Relaxed surfaces of SnLi2O3 (C2/m)

Miller indices refer to the conventional cell with roughly a = 5.3 Å, b = 9.2 Å, c = 5.2 Å, beta = 109.7°. A slab's termination, or an adsorbate's site, needn't be the most stable one. Unless it was free, the lattice is the bulk crystal's, which may come from another functional.

A (001) slab (24 Li, 36 O and 12 Sn atoms), relaxed in r2SCAN:
72
Lattice="5.2884 0 0 0.0293 9.1767 0 0 0 29.0119" pbc="T T F"
Li 0.419 0.565 7.587
Li 3.352 8.337 7.57
Li 2.183 3.758 7.776
O 1.575 8.446 8.337
O 1.267 2.117 8.379
O 4.022 0.72 8.452
O 3.93 3.784 8.521
O 1.343 5.292 8.505
O 3.945 6.865 8.477
Sn 4.849 5.336 9.471
Sn 2.196 6.829 9.531
Sn 2.248 0.757 9.605
Sn 4.86 2.311 9.555
Li 4.826 8.341 9.766
Li 2.252 3.868 10.089
O 0.502 0.844 10.746
O 0.354 3.817 10.736
O 0.496 6.802 10.687
O 2.98 8.374 10.744
O 3.162 2.17 10.753
O 3.178 5.452 10.788
Li 3.945 6.906 11.996
Li 1.293 8.418 11.999
Li 4.059 0.774 12.063
Li 1.294 2.22 12.113
Li 4.055 4.001 12.084
Li 1.396 5.42 12.06
O 2.172 6.992 13.344
O 4.814 8.344 13.311
O 2.308 0.814 13.363
O 4.86 2.392 13.374
O 2.204 3.77 13.354
O 4.979 5.366 13.353
Li 0.461 0.795 14.506
Sn 3.135 2.325 14.517
Sn 0.495 3.853 14.52
Li 3.12 5.383 14.506
Sn 0.456 6.914 14.492
Sn 3.104 8.442 14.495
O 3.902 0.776 15.648
O 1.379 8.375 15.638
O 1.426 2.423 15.701
O 4.068 3.775 15.668
O 1.26 5.401 15.659
O 4.035 6.997 15.658
Li 2.151 0.816 16.949
Li 2.185 6.766 16.928
Li 4.945 8.547 16.899
Li 4.947 2.349 17.012
Li 2.294 3.861 17.015
Li 4.843 5.347 16.952
O 3.061 5.315 18.224
O 0.419 0.746 18.266
O 3.259 2.393 18.268
O 0.454 3.965 18.325
O 0.597 6.95 18.276
O 3.078 8.597 18.259
Li 3.988 6.899 18.923
Li 1.413 2.426 19.246
Sn 3.962 0.833 19.407
Sn 4.043 3.938 19.481
Sn 1.39 5.431 19.54
Sn 1.379 8.456 19.457
O 2.295 3.902 20.535
O 4.896 5.475 20.506
O 2.31 6.983 20.491
O 2.188 0.87 20.559
O 4.972 8.65 20.633
O 4.664 2.321 20.674
Li 4.056 7.009 21.236
Li 0.503 1.025 21.425
Li 2.887 2.43 21.442

A (001) slab (12 Li, 18 O and 6 Sn atoms), relaxed in r2SCAN with the first 12 atoms held:
36
Lattice="5.2884 0 0 2.6296 4.5883 0 0 0 27.7271" pbc="T T F"
O 2.976 0.799 12.071
O 5.745 2.403 12.071
O 3.106 3.766 12.051
Li 4.828 0.795 13.221
Sn 2.173 2.322 13.221
Sn 4.823 3.857 13.221
O 1.391 0.791 14.371
O 3.89 2.413 14.392
O 6.54 3.775 14.371
Li 3.137 0.847 15.676
Li 5.624 2.288 15.676
Li 3.051 3.862 15.676
Li 3.062 3.842 6.669
O 1.335 0.839 7.17
O 3.978 2.262 7.171
O 6.526 3.848 7.17
Sn 3.068 0.784 8.216
Sn 5.712 2.316 8.216
O 4.723 0.976 9.509
O 2.077 2.131 9.499
O 5.037 3.846 9.499
Li 3.876 2.437 10.533
Li 1.223 0.674 10.552
Li 6.725 3.863 10.552
O 4.841 0.772 17.19
O 2.117 2.35 17.219
O 4.826 3.92 17.219
Li 3.928 2.348 17.992
Sn 1.29 0.819 18.298
Sn 6.565 3.876 18.298
O 2.988 0.704 19.583
O 5.821 2.346 19.583
O 2.969 4.003 19.585
Li 4.759 0.914 20.552
Li 2.268 2.351 20.553
Li 4.751 3.789 20.553

A (131) slab (20 Li, 30 O and 10 Sn atoms), relaxed in r2SCAN:
60
Lattice="6.7677 0 0 -2.6558 8.2039 0 0 0 23.0183" pbc="T T F"
O -0.54 4.584 6.894
O 1.068 0.21 7.119
Li 0.573 2.145 7.215
O 2.51 3.109 7.189
O 3.843 5.763 7.234
Sn -1.007 6.541 7.249
Li 3.186 7.849 7.216
Li 2.913 1.099 7.267
O 5.186 1.85 7.281
Sn 4.381 3.759 7.262
Li 1.74 5.002 7.29
O 1.002 7.015 7.292
Sn 5.162 1.683 9.338
Li 2.347 3.034 9.266
O 4.558 3.673 9.311
O -0.865 6.485 9.318
Sn 1.132 7.134 9.34
O 3.063 7.885 9.307
Li 1.079 0.295 9.362
O 3.233 0.928 9.38
O 0.39 2.266 9.436
O 1.782 5.167 9.446
Li -0.32 4.449 9.497
Li 3.891 5.793 9.474
O 5.249 1.711 11.422
O 1.156 7.042 11.414
Li 3.217 0.946 11.55
Sn 0.465 2.329 11.508
O 2.389 3.088 11.48
Li 4.52 3.704 11.509
O -0.117 4.32 11.538
Sn 1.807 5.079 11.511
Li -0.944 6.463 11.468
Li 3.192 7.806 11.509
O 1.116 0.366 11.604
O 3.791 5.698 11.596
Li 5.149 1.615 13.545
Li 2.592 2.959 13.521
O 0.491 2.241 13.573
O 1.882 5.142 13.582
O -0.96 6.48 13.639
Sn 1.14 0.274 13.678
O 3.138 0.923 13.701
O 4.482 3.735 13.707
Sn 3.878 5.725 13.68
Li 1.194 7.113 13.656
O 3.321 7.727 13.711
Li -0.075 4.374 13.752
O 1.271 0.394 15.726
Li 0.533 2.406 15.729
O 3.854 5.558 15.737
Sn 3.279 0.867 15.77
O 5.197 1.645 15.785
Sn 4.659 3.649 15.756
O -0.238 4.299 15.829
Li 1.7 5.263 15.803
Li -0.641 6.309 15.751
Li 3.198 7.763 15.802
O 1.204 7.199 15.899
O 2.812 2.824 16.124

A (10-1) slab (20 Li, 30 O and 10 Sn atoms), relaxed in r2SCAN:
60
Lattice="6.0406 0 0 0 9.1514 0 0 0 23.0778" pbc="T T F"
O 4.896 0 6.837
O 1.442 2.98 7.151
Li 0.109 4.576 7.226
Li 2.674 4.576 7.207
O 1.442 6.172 7.151
O 1.509 0 7.305
Sn 0.103 1.548 7.277
Li 2.949 1.617 7.282
O 4.561 2.873 7.307
O 4.561 6.278 7.307
Li 2.949 7.534 7.282
Sn 0.103 7.603 7.277
O 5.948 1.558 9.33
O 3.077 4.576 9.292
O 5.948 7.593 9.33
Li 1.562 0 9.39
Sn 4.488 3.043 9.355
Li 1.472 3.146 9.364
O 5.892 4.576 9.41
Li 1.472 6.006 9.364
Sn 4.488 6.109 9.355
Li 4.607 0 9.542
O 3.004 1.601 9.474
O 3.004 7.551 9.474
O 4.425 2.989 11.431
O 4.425 6.163 11.431
O 1.553 0 11.501
Sn 2.952 1.543 11.539
Li 5.973 1.472 11.539
Li 2.952 4.576 11.539
Li 5.973 4.576 11.539
Sn 2.952 7.608 11.539
Li 5.973 7.68 11.539
O 4.352 0 11.577
O 1.48 2.989 11.647
O 1.48 6.163 11.647
Li 1.298 0 13.536
O 2.9 1.601 13.604
O 2.9 7.551 13.604
Li 4.343 0 13.688
O 5.997 1.558 13.748
Sn 1.417 3.043 13.723
Li 4.433 3.146 13.714
O 0.013 4.576 13.668
Li 4.433 6.006 13.714
Sn 1.417 6.109 13.723
O 5.997 7.593 13.748
O 2.828 4.576 13.786
O 4.396 0 15.773
Sn 5.802 1.548 15.801
Li 2.956 1.617 15.796
O 1.344 2.873 15.771
O 1.344 6.278 15.771
Li 2.956 7.534 15.796
Sn 5.802 7.603 15.801
O 4.463 2.98 15.927
Li 3.231 4.576 15.871
Li 5.796 4.576 15.852
O 4.463 6.172 15.927
O 1.009 0 16.241

A (021) slab (32 Li, 48 O and 16 Sn atoms), relaxed in r2SCAN:
96
Lattice="6.7677 0 0 1.3576 10.5188 0 0 0 27.6706" pbc="T T F"
Li 4.534 10.464 7.354
O 5.091 0.419 7.509
O 6.002 5.659 7.55
Li 1.231 6.465 7.851
O 2.49 1.586 8.042
Li 0.578 1.215 8.06
O 3.113 6.927 8.05
Sn 5.03 7.258 8.281
Sn 4.392 2.094 8.409
O 6.997 8.006 8.506
O 6.343 2.743 8.572
O 4.583 9.207 8.839
Li 1.914 3.27 9.004
Li 2.588 8.491 9.001
O 3.923 3.9 9.163
Sn 6.553 9.82 9.248
Sn 5.893 4.603 9.275
O 1.768 10.339 9.62
O 1.113 5.069 9.682
Li 3.053 5.757 9.709
Li 2.425 0.605 9.931
O 5.202 6.391 10.142
O 4.525 1.065 10.164
Li 7.139 7.108 10.497
Li 6.413 1.876 10.605
O 1.801 2.51 10.89
O 2.504 7.791 10.883
Li 3.928 3.249 11.224
Li 4.632 8.29 11.21
O 6.591 9.034 11.211
O 5.923 3.81 11.259
Sn 1.123 4.335 11.615
Sn 1.794 9.595 11.58
O 3.063 5.004 11.922
O 3.735 10.282 11.863
Li 4.493 0.33 12.07
Li 5.18 5.608 12.067
O 6.651 0.877 12.42
O 7.337 6.152 12.435
Sn 1.815 1.569 12.722
Sn 2.5 6.833 12.708
O 3.798 2.117 13.048
O 4.485 7.355 13.039
Li 6.548 8.064 13.245
Li 5.851 2.874 13.273
O 1.817 8.655 13.427
O 1.138 3.386 13.455
Li 3.878 9.317 13.819
Li 3.185 4.065 13.851
O 5.246 4.728 14.244
O 5.925 9.997 14.216
Li 7.283 5.319 14.426
Li 7.979 10.508 14.398
O 1.907 0.747 14.622
O 2.578 6.028 14.632
Sn 3.89 1.295 14.949
Sn 4.563 6.55 14.962
O 6.493 7.231 15.236
O 5.822 1.986 15.25
Li 1.213 2.534 15.6
Li 1.883 7.775 15.604
O 4 8.379 15.749
O 3.328 3.101 15.807
Sn 5.269 3.788 16.091
Sn 5.94 9.048 16.056
O 7.907 9.573 16.411
Li 3.135 10.133 16.447
O 7.24 4.349 16.46
Li 2.431 5.092 16.46
O 3.904 0.354 16.78
O 4.559 5.592 16.787
Li 6.06 0.987 17.066
Li 6.692 6.275 17.174
O 1.18 1.799 17.507
O 1.861 6.991 17.529
Li 3.28 2.259 17.74
Li 4.01 7.626 17.962
O 5.95 8.313 17.989
O 5.295 3.043 18.05
Sn 0.51 3.563 18.423
Sn 1.17 8.779 18.396
O 3.14 9.482 18.507
Li 4.475 4.892 18.669
Li 5.149 10.113 18.667
O 2.48 4.176 18.831
O 6.13 0.12 19.099
O 6.834 5.377 19.165
Sn 1.314 0.77 19.261
Sn 2.033 6.125 19.389
O 3.216 1.277 19.629
Li 5.128 1.649 19.611
O 3.95 6.456 19.62
Li 5.832 6.917 19.82
O 1.061 7.723 20.121
O 0.615 2.445 20.162
Li 2.529 2.918 20.317
